Relaxed point defects in TiGeAl2 (I4/mmm)

Each is one defect in a periodic cell, named by the atoms that it adds and removes. Nearby atoms may have rearranged, and its site needn't be the most stable one. Unless it was free, the lattice is the bulk crystal's, which may come from another functional.

One Ti vacancy (Al32Ge16Ti15), relaxed in r2SCAN:
63
Lattice="7.5388 7.5388 0 0 -7.5388 8.7236 15.0776 -15.0776 17.4471" pbc="T T T"
Ge 1.829 1.829 0
Ti 3.769 3.769 0
Ge 5.71 5.71 0
Al 1.884 0 2.138
Al 7.539 5.655 2.138
Ge 0 -3.769 4.362
Ge 3.769 -3.769 4.362
Ti 1.882 -1.882 4.351
Ti 5.657 -1.882 4.373
Ge 3.769 0 4.362
Ge 7.539 0 4.409
Ti 9.42 1.882 4.373
Al 3.767 -5.646 6.548
Al 1.893 -3.772 6.548
Al 5.646 -3.767 6.548
Al 3.772 -1.893 6.548
Al 7.539 -1.884 6.586
Al 9.423 0 6.586
Ti 3.777 -7.539 8.724
Ti 7.539 -7.539 8.724
Ge 5.651 -5.651 8.724
Ge 9.426 -5.651 8.724
Ti 7.539 -3.777 8.724
Ti 11.308 -3.769 8.724
Ge 13.19 -1.887 8.724
Ge 9.368 -1.829 8.724
Al 7.539 -9.428 10.917
Al 5.649 -7.539 10.917
Al 9.428 -7.539 10.917
Al 7.539 -5.649 10.917
Al 11.311 -5.646 10.899
Al 9.431 -3.767 10.899
Al 13.185 -3.772 10.899
Al 11.306 -1.893 10.899
Ge 7.539 -11.308 13.085
Ge 11.308 -11.308 13.085
Ti 9.42 -9.42 13.096
Ge 11.308 -7.539 13.085
Ti 13.196 -5.657 13.074
Al 11.311 -13.185 15.272
Al 9.431 -11.306 15.272
Al 13.185 -11.311 15.272
Al 11.306 -9.431 15.272
Al 15.078 -9.428 15.254
Al 13.188 -7.539 15.254
Al 16.967 -7.539 15.254
Al 15.078 -5.649 15.254
Ti 11.301 -15.078 17.447
Ge 13.249 -13.249 17.447
Ti 15.078 -11.301 17.447
Ge 16.965 -9.426 17.447
Al 13.194 -15.078 19.585
Al 15.078 -13.194 19.585
Al 18.844 -13.185 19.622
Al 16.97 -11.311 19.622
Al 20.724 -11.306 19.622
Al 18.85 -9.431 19.622
Ti 13.196 -16.959 21.798
Ge 15.078 -15.078 21.762
Ti 16.959 -13.196 21.798
Ti 20.735 -13.196 21.82
Al 15.078 -20.733 24.033
Al 20.733 -15.078 24.033

One Al vacancy (Al31Ge16Ti16), relaxed in r2SCAN:
63
Lattice="7.5388 7.5388 0 0 -7.5388 8.7236 15.0776 -15.0776 17.4471" pbc="T T T"
Al 5.653 3.77 2.181
Ge 3.771 -0.01 4.337
Ti 9.425 1.885 4.367
Ge 7.539 3.77 4.358
Al 5.655 -3.775 6.531
Al 3.769 -1.885 6.543
Al 7.539 -1.898 6.52
Al 3.756 -5.654 6.565
Al 9.418 0.001 6.554
Ti 3.769 -7.532 8.722
Ge 5.653 -5.654 8.727
Ge 9.424 -5.654 8.727
Ti 3.769 -3.776 8.722
Ti 7.539 -3.768 8.719
Ge 9.433 -1.886 8.748
Ge 13.183 -1.883 8.748
Ti 7.539 -0.037 8.675
Al 3.769 -9.423 10.904
Al 5.653 -7.539 10.904
Al 9.424 -7.539 10.904
Al 7.539 -5.654 10.904
Al 11.319 -5.654 10.913
Al 13.292 -3.868 10.904
Al 9.424 -3.769 10.904
Al 15.078 -1.895 10.896
Ge 15.078 -3.827 12.926
Ti 5.661 -9.424 13.087
Ti 9.417 -9.424 13.087
Ge 7.539 -7.539 13.081
Ge 11.307 -7.549 13.061
Ti 13.156 -5.654 13.134
Ti 16.999 -5.654 13.134
Ge 11.307 -3.76 13.061
Al 15.078 -9.41 15.244
Al 15.078 -5.654 15.243
Al 11.322 -13.193 15.289
Al 9.422 -11.313 15.255
Al 13.198 -11.309 15.277
Al 11.308 -9.423 15.266
Al 13.194 -7.534 15.255
Al 16.961 -7.534 15.255
Ti 11.309 -15.071 17.446
Ti 11.309 -11.315 17.446
Ti 15.078 -11.271 17.398
Ti 15.078 -7.54 17.442
Ge 16.972 -9.422 17.472
Ge 20.722 -9.425 17.472
Ge 13.251 -13.193 17.606
Ge 16.904 -13.193 17.606
Al 11.308 -16.962 19.628
Al 15.078 -16.952 19.619
Al 13.292 -14.979 19.628
Al 16.864 -14.979 19.628
Al 18.836 -13.193 19.637
Al 16.864 -11.407 19.628
Ge 15.078 -15.02 21.65
Ti 13.2 -16.962 21.81
Ti 16.955 -16.962 21.81
Ti 20.731 -13.193 21.814
Ge 18.848 -11.298 21.784
Al 15.078 -20.732 24.013
Al 16.957 -18.848 24.001
Al 20.737 -15.077 24.001

One Ge vacancy (Al32Ge15Ti16), relaxed in r2SCAN:
63
Lattice="7.5388 7.5388 0 0 -7.5388 8.7236 15.0776 -15.0776 17.4471" pbc="T T T"
Ti 3.769 3.769 0
Al 3.772 1.882 2.173
Al 5.656 3.767 2.173
Ge 3.769 -3.769 4.362
Ti 1.946 -1.946 4.362
Ti 5.664 -1.875 4.362
Ge 7.539 0 4.362
Ti 5.664 1.875 4.362
Ti 9.414 1.875 4.362
Al 3.767 -5.656 6.551
Al 5.656 -3.767 6.551
Al 7.539 -1.884 6.552
Al 9.423 0 6.552
Ti 3.769 -7.539 8.724
Ge 5.658 -5.658 8.692
Ti 7.539 -3.769 8.724
Ti 11.308 -3.769 8.724
Ge 9.42 -1.881 8.755
Al 5.655 -7.539 10.895
Al 9.423 -7.539 10.895
Al 7.539 -5.655 10.895
Al 11.305 -5.656 10.896
Al 9.421 -3.772 10.896
Al 13.195 -3.767 10.896
Al 11.311 -1.882 10.896
Al 15.078 -1.884 10.895
Ge 11.308 -11.308 13.085
Ti 13.131 -9.485 13.085
Ti 9.414 -9.414 13.085
Ge 11.341 -7.539 13.085
Ti 13.131 -5.593 13.085
Ti 17.024 -5.593 13.085
Ge 15.078 -3.802 13.085
Al 15.078 -9.397 15.184
Al 13.22 -7.539 15.184
Al 16.936 -7.539 15.184
Al 15.078 -5.681 15.184
Al 11.311 -13.195 15.274
Al 9.421 -11.305 15.274
Al 13.195 -11.311 15.274
Al 11.305 -9.421 15.274
Ti 11.308 -15.078 17.447
Ge 9.42 -13.197 17.416
Ti 15.078 -11.308 17.447
Ge 13.197 -9.42 17.416
Ge 16.959 -9.42 17.416
Ti 15.078 -7.539 17.424
Ti 15.078 -15.078 17.47
Ge 13.197 -13.197 17.478
Ge 16.959 -13.197 17.478
Ge 20.735 -9.42 17.478
Al 16.96 -11.305 19.62
Al 18.844 -9.421 19.62
Al 15.078 -16.936 19.71
Al 13.22 -15.078 19.71
Al 16.936 -15.078 19.71
Al 15.078 -13.22 19.71
Ge 15.078 -18.814 21.809
Ge 18.814 -15.078 21.809
Al 15.078 -20.733 23.999
Al 16.96 -18.85 23.998
Al 18.85 -16.96 23.998
Al 20.733 -15.078 23.999
